Relaxed crystal structures

ZnRh2SiS6 (R-3m), relaxed in r2SCAN+rVV10:
{"group": "R-3m", "cell": {"a": 3.385, "c": 52.269}, "sites": [["Zn", "3a", 0, 0, 0], ["Rh", "6c", 0, 0, 0.0598], ["Si", "3b", 0, 0, 0.5], ["S", "6c", 0, 0, 0.142], ["S", "6c", 0, 0, 0.2504], ["S", "6c", 0, 0, 0.3621]]}

ZnRh2SiS6 (P42/nmc), relaxed in r2SCAN+rVV10:
{"group": "P4_2/nmc", "origin": 1, "cell": {"a": 6.944, "c": 14.759}, "sites": [["Zn", "4d", 0, 0.5, 0.3425], ["Si", "4c", 0, 0, 0.3335], ["Rh", "8g", 0, 0.2479, 0.0879], ["S", "8g", 0, 0.2247, 0.9299], ["S", "8g", 0, 0.258, 0.5769], ["S", "8g", 0, 0.2437, 0.2502]]}

ZnRh2SiS6 (P21/c), relaxed in r2SCAN+rVV10:
{"group": "P2_1/c", "cell": {"a": 6.048, "b": 6.108, "c": 19.643, "beta": 87.95}, "sites": [["Zn", "4e", 0.3118, 0.0687, 0.2498], ["Si", "4e", 0.1921, 0.5612, 0.1542], ["Rh", "4e", 0.2522, 0.0287, 0.045], ["Rh", "4e", 0.7464, 0.5467, 0.0446], ["S", "4e", 0.3873, 0.3964, 0.0687], ["S", "4e", 0.609, 0.8992, 0.0666], ["S", "4e", 0.9482, 0.2471, 0.0029], ["S", "4e", 0.1496, 0.9085, 0.157], ["S", "4e", 0.8683, 0.4287, 0.1522], ["S", "4e", 0.3237, 0.4508, 0.2464]]}

ZnRh2SiS6 (P21/c), relaxed in r2SCAN+rVV10:
{"group": "P2_1/c", "cell": {"a": 6.148, "b": 6.07, "c": 19.249, "beta": 87.96}, "sites": [["Si", "4e", 0.3225, 0.0427, 0.2499], ["Zn", "4e", 0.1879, 0.5689, 0.1542], ["Rh", "4e", 0.2567, 0.0364, 0.0466], ["Rh", "4e", 0.7366, 0.5434, 0.0461], ["S", "4e", 0.3874, 0.395, 0.0659], ["S", "4e", 0.6071, 0.9016, 0.0666], ["S", "4e", 0.9499, 0.2487, 0.0008], ["S", "4e", 0.1375, 0.9467, 0.1653], ["S", "4e", 0.8406, 0.4254, 0.1595], ["S", "4e", 0.3491, 0.4106, 0.2554]]}

BeRh2SiS6 (P21/c), no spin, relaxed in r2SCAN+rVV10:
{"group": "P2_1/c", "cell": {"a": 6.041, "b": 6.005, "c": 19.027, "beta": 87.16}, "sites": [["Si", "4e", 0.3162, 0.0305, 0.2507], ["Be", "4e", 0.1928, 0.5486, 0.1554], ["Rh", "4e", 0.2533, 0.0339, 0.048], ["Rh", "4e", 0.7394, 0.5447, 0.0464], ["S", "4e", 0.3788, 0.4007, 0.0696], ["S", "4e", 0.609, 0.9044, 0.0674], ["S", "4e", 0.9487, 0.2475, 0.0019], ["S", "4e", 0.1494, 0.9038, 0.1654], ["S", "4e", 0.8659, 0.4298, 0.1575], ["S", "4e", 0.3442, 0.4064, 0.2468]]}

ZnRh2SiS6 (P21), relaxed in r2SCAN+rVV10:
{"group": "P2_1", "cell": {"a": 6.044, "b": 6.078, "c": 39.468, "beta": 89.46}, "sites": [["Rh", "2a", 0.4998, 0.034, 0.0307], ["Rh", "2a", 0.9979, 0.533, 0.031], ["Rh", "2a", 0.9943, 0.9683, 0.0766], ["Rh", "2a", 0.4977, 0.4681, 0.0769], ["Rh", "2a", 0.4883, 0.9704, 0.1378], ["Rh", "2a", -0.0105, 0.4689, 0.1382], ["Rh", "2a", -0.0054, 0.0328, 0.1831], ["Rh", "2a", 0.4866, 0.5476, 0.1836], ["S", "2a", 0.6409, 0.396, 0.0212], ["S", "2a", 0.8574, 0.8953, 0.021], ["S", "2a", 0.2014, 0.2506, 0.0538], ["S", "2a", 0.2938, 0.7511, 0.0538], ["S", "2a", 0.8534, 0.6059, 0.0867], ["S", "2a", 0.6366, 0.1069, 0.0862], ["S", "2a", 0.3484, 0.6083, 0.1285], ["S", "2a", 0.1318, 0.1077, 0.1283], ["S", "2a", 0.69, 0.2537, 0.1619], ["S", "2a", 0.7874, 0.7565, 0.1605], ["S", "2a", 0.1309, 0.4004, 0.1955], ["S", "2a", 0.353, 0.9028, 0.194], ["Si", "2a", 0.9447, 0.5635, 0.2385], ["S", "2a", 0.9058, 0.9134, 0.239], ["S", "2a", 0.6228, 0.4281, 0.2378], ["Zn", "2a", 0.0823, 0.0701, 0.2852], ["Zn", "2a", 0.4537, 0.5759, 0.2857], ["S", "2a", 0.0864, 0.4556, 0.2843], ["S", "2a", 0.447, 0.9579, 0.2882], ["Si", "2a", 0.5842, 0.0663, 0.3347], ["S", "2a", 0.5905, 0.4188, 0.335], ["S", "2a", 0.9103, 0.9373, 0.3341], ["Zn", "2a", 0.0709, 0.066, 0.3839], ["Zn", "2a", 0.4263, 0.5766, 0.3821], ["S", "2a", 0.4437, 0.9589, 0.3814], ["S", "2a", 0.0634, 0.4551, 0.3837], ["Si", "2a", 0.9483, 0.5883, 0.4305], ["S", "2a", 0.9477, 0.9246, 0.4339], ["S", "2a", 0.6085, 0.4424, 0.4325], ["Si", "2a", 0.4256, 0.5536, 0.4775], ["S", "2a", 0.0988, 0.4297, 0.4735], ["S", "2a", 0.4275, 0.9106, 0.479]]}

ZnRh2SiS6 (I41/amd), relaxed in r2SCAN+rVV10:
{"group": "I4_1/amd", "origin": 2, "cell": {"a": 6.967, "c": 29.408}, "sites": [["Zn", "8e", 0, 0.25, 0.2041], ["Si", "8c", 0, 0, 0], ["Rh", "16h", 0, -0.004, 0.3308], ["S", "16h", 0, -0.021, 0.2517], ["S", "16h", 0, 0.0193, 0.0763], ["S", "16h", 0, 0.0227, 0.4114]]}

ZnRh2SiS6 (Imm2), relaxed in r2SCAN+rVV10:
{"group": "Imm2", "cell": {"a": 6.922, "b": 20.794, "c": 9.785}, "sites": [["Zn", "2a", 0, 0, 0], ["Zn", "2b", 0.5, 0, 0.7581], ["Zn", "4d", 0, 0.1684, 0.2552], ["Si", "4c", 0.2648, 0, 0.382], ["Si", "4d", 0, 0.2443, 0.6404], ["Rh", "8e", 0.2478, 0.1695, 0.8798], ["Rh", "4d", 0, 0.0854, 0.6267], ["Rh", "4d", 0, 0.4159, 0.6359], ["S", "4d", 0, 0.0928, 0.866], ["S", "4c", 0.2722, 0, 0.1473], ["S", "4d", 0, 0.2469, 0.8695], ["S", "4d", 0, 0.422, 0.8779], ["S", "8e", 0.2683, 0.3313, 0.1388], ["S", "4d", 0, 0.4085, 0.3938], ["S", "4c", 0.2285, 0, 0.6142], ["S", "4d", 0, 0.0751, 0.3879], ["S", "4d", 0, 0.2559, 0.3986], ["S", "8e", 0.276, 0.1691, 0.1211]]}

ZnRh2SiS6 (P-31c), relaxed in r2SCAN+rVV10:
{"group": "P-31c", "cell": {"a": 5.996, "c": 11.078}, "sites": [["Zn", "2c", "1/3", "2/3", 0.25], ["Si", "2b", 0, 0, 0], ["Rh", "4f", "1/3", "2/3", -0.0047], ["S", "12i", 0.3239, -0.0028, 0.3877]]}

ZnRh2SiS6 (C2/m), relaxed in r2SCAN+rVV10:
{"group": "C2/m", "cell": {"a": 5.94, "b": 10.331, "c": 6.18, "beta": 110.46}, "sites": [["Si", "2b", 0, 0.5, 0], ["Zn", "2c", 0, 0, 0.5], ["Rh", "4g", 0, 0.1643, 0], ["S", "4i", 0.2395, 0, 0.2195], ["S", "8j", 0.2423, 0.3418, 0.2174]]}

ZnRh2SiS6 (Imma), relaxed in r2SCAN+rVV10:
{"group": "Imma", "cell": {"a": 20.486, "b": 7.01, "c": 9.77}, "sites": [["Zn", "8i", 0.3321, 0.25, 0.6251], ["Si", "8i", 0.0777, 0.25, 0.2565], ["Rh", "4a", 0, 0, 0], ["Rh", "8f", 0.1619, 0, 0.5], ["Rh", "4c", 0.25, 0.25, 0.25], ["S", "8i", 0.0847, 0.25, 0.487], ["S", "8h", 0, -0.0168, 0.7565], ["S", "8i", 0.2398, 0.25, 0.4895], ["S", "8i", 0.424, 0.25, 0.4831], ["S", "16j", 0.3362, -0.026, 0.7601]]}

ZnRh2SiS6 (Cm), relaxed in r2SCAN+rVV10:
{"group": "Cm", "cell": {"a": 11.989, "b": 6.929, "c": 16.892, "beta": 90.18}, "sites": [["Zn", "2a", 0, 0, 0.375], ["Zn", "2a", 0.001, 0, 0.6311], ["Zn", "2a", 0.6666, 0, 0.7143], ["Zn", "2a", 0.332, 0, 0.2906], ["Si", "2a", 0.0093, 0, -0.0019], ["Si", "4b", 0.5889, 0.253, 0.156], ["Si", "2a", 0.1716, 0, 0.8466], ["Rh", "2a", 0.6645, 0, 0.3285], ["Rh", "2a", 0.3325, 0, 0.6731], ["Rh", "2a", 0.8404, 0, 0.1623], ["Rh", "4b", 0.9216, 0.2477, 0.842], ["Rh", "2a", 0.5, 0, 0.502], ["Rh", "4b", 0.2498, 0.2504, 0.5011], ["S", "2a", 0.1683, 0, 0.0843], ["S", "2a", 0.8544, 0, 0.9235], ["S", "2a", 0.817, 0, 0.4186], ["S", "2a", 0.5135, 0, 0.2402], ["S", "2a", 0.4855, 0, 0.7593], ["S", "2a", 0.1818, 0, 0.5821], ["S", "2a", 0.0072, 0, 0.2357], ["S", "2a", 0.0093, 0, 0.7691], ["S", "2a", 0.6673, 0, 0.5748], ["S", "2a", 0.6716, 0, 0.0876], ["S", "2a", 0.3355, 0, 0.9146], ["S", "2a", 0.333, 0, 0.4279], ["S", "4b", 0.9321, 0.2308, 0.0837], ["S", "4b", 0.0856, 0.2346, 0.9199], ["S", "4b", 0.5908, 0.2255, 0.4195], ["S", "4b", 0.7409, 0.2272, 0.2407], ["S", "4b", 0.2585, 0.2269, 0.7626], ["S", "4b", 0.4087, 0.2264, 0.5835]]}

ZnRh2SiS6 (P41212), relaxed in r2SCAN+rVV10:
{"group": "P4_12_12", "cell": {"a": 6.928, "c": 29.453}, "sites": [["Zn", "8b", 0.7579, 0.268, 0.0832], ["Si", "8b", 0.0235, 0.7638, 0.0424], ["Rh", "8b", 0.5048, 0.7673, 0.0413], ["Rh", "8b", 0.2497, 0.0156, 0.1251], ["S", "8b", 0.2531, 0.5359, 0.0438], ["S", "8b", 0.2502, 0.9948, 0.0442], ["S", "8b", 0.7655, 0.5427, 0.0385], ["S", "8b", 0.7625, 0.9925, 0.0374], ["S", "8b", 0.4797, 0.2661, 0.1289], ["S", "8b", 0.0246, 0.2657, 0.1299]]}

SiS2 (Fd-3m), relaxed in r2SCAN+rVV10:
{"group": "Fd-3m", "origin": 2, "cell": {"a": 9.409}, "sites": [["Si", "16d", 0.5, 0.5, 0.5], ["S", "32e", 0.2544, 0.2544, 0.2544]]}

ZnRh2SiS6 (Imma), relaxed in r2SCAN:
{"group": "Imma", "cell": {"a": 20.558, "b": 7.041, "c": 9.81}, "sites": [["Zn", "8i", 0.332, 0.25, 0.6251], ["Si", "8i", 0.0778, 0.25, 0.2561], ["Rh", "4a", 0, 0, 0], ["Rh", "8f", 0.1621, 0, 0.5], ["Rh", "4c", 0.25, 0.25, 0.25], ["S", "8i", 0.0854, 0.25, 0.4859], ["S", "8h", 0, -0.0186, 0.7573], ["S", "8i", 0.2397, 0.25, 0.4889], ["S", "8i", 0.4242, 0.25, 0.4834], ["S", "16j", 0.3361, -0.0263, 0.7603]]}

ZnRh2SiS6 (C2/m), relaxed in r2SCAN+rVV10:
{"group": "C2/m", "cell": {"a": 22.648, "b": 7.006, "c": 9.812, "beta": 115}, "sites": [["Zn", "4i", 0.2479, 0, 0.87], ["Zn", "4i", 0.5847, 0, 0.2094], ["Si", "2a", 0, 0, 0], ["Si", "2d", 0, 0.5, 0.5], ["Si", "4i", 0.3408, 0, 0.34], ["Rh", "4i", 0.1685, 0, 0.1683], ["Rh", "8j", 0.0813, 0.2504, 0.8303], ["Rh", "4f", 0.25, 0.25, 0.5], ["S", "4i", 0.0042, 0, 0.7714], ["S", "4i", 0.8286, 0, 0.5894], ["S", "4i", 0.1571, 0, 0.9163], ["S", "4i", 0.3404, 0, 0.1057], ["S", "4i", 0.4942, 0, 0.2597], ["S", "4i", 0.6744, 0, 0.439], ["S", "8j", 0.9185, 0.2688, 0.4118], ["S", "8j", 0.2469, 0.2769, 0.7352], ["S", "8j", 0.5829, 0.2737, 0.072]]}

ZnRh2SiS6 (Cm), relaxed in r2SCAN+rVV10:
{"group": "Cm", "cell": {"a": 11.938, "b": 7.008, "c": 16.853, "beta": 89.55}, "sites": [["Zn", "2a", 0.6667, 0, 0.9583], ["Zn", "2a", 0.0045, 0, 0.6226], ["Zn", "2a", 0.6709, 0, 0.7086], ["Zn", "2a", 0.3346, 0, 0.2871], ["Si", "2a", -0.0022, 0, 0.007], ["Si", "2a", 0.8419, 0, 0.1611], ["Si", "2a", 0.6664, 0, 0.3361], ["Si", "2a", 0.5072, 0, 0.4907], ["Rh", "4b", 0.5811, 0.2544, 0.1641], ["Rh", "2a", 0.1693, 0, 0.8343], ["Rh", "2a", 0.3387, 0, 0.662], ["Rh", "4b", 0.9182, 0.2517, 0.8345], ["Rh", "4b", 0.2515, 0.2535, 0.4931], ["S", "2a", 0.1503, 0, 0.0829], ["S", "2a", 0.8516, 0, 0.9143], ["S", "2a", 0.8204, 0, 0.4108], ["S", "2a", 0.5192, 0, 0.2464], ["S", "2a", 0.4873, 0, 0.7539], ["S", "2a", 0.1863, 0, 0.5749], ["S", "2a", -0.0054, 0, 0.2375], ["S", "2a", 0.0011, 0, 0.7587], ["S", "2a", 0.6669, 0, 0.5666], ["S", "2a", 0.6711, 0, 0.0951], ["S", "2a", 0.3351, 0, 0.9085], ["S", "2a", 0.3374, 0, 0.424], ["S", "4b", 0.9195, 0.2338, 0.0842], ["S", "4b", 0.076, 0.2236, 0.9157], ["S", "4b", 0.5884, 0.232, 0.4145], ["S", "4b", 0.7432, 0.2268, 0.2439], ["S", "4b", 0.2608, 0.2237, 0.7519], ["S", "4b", 0.4151, 0.2252, 0.5724]]}
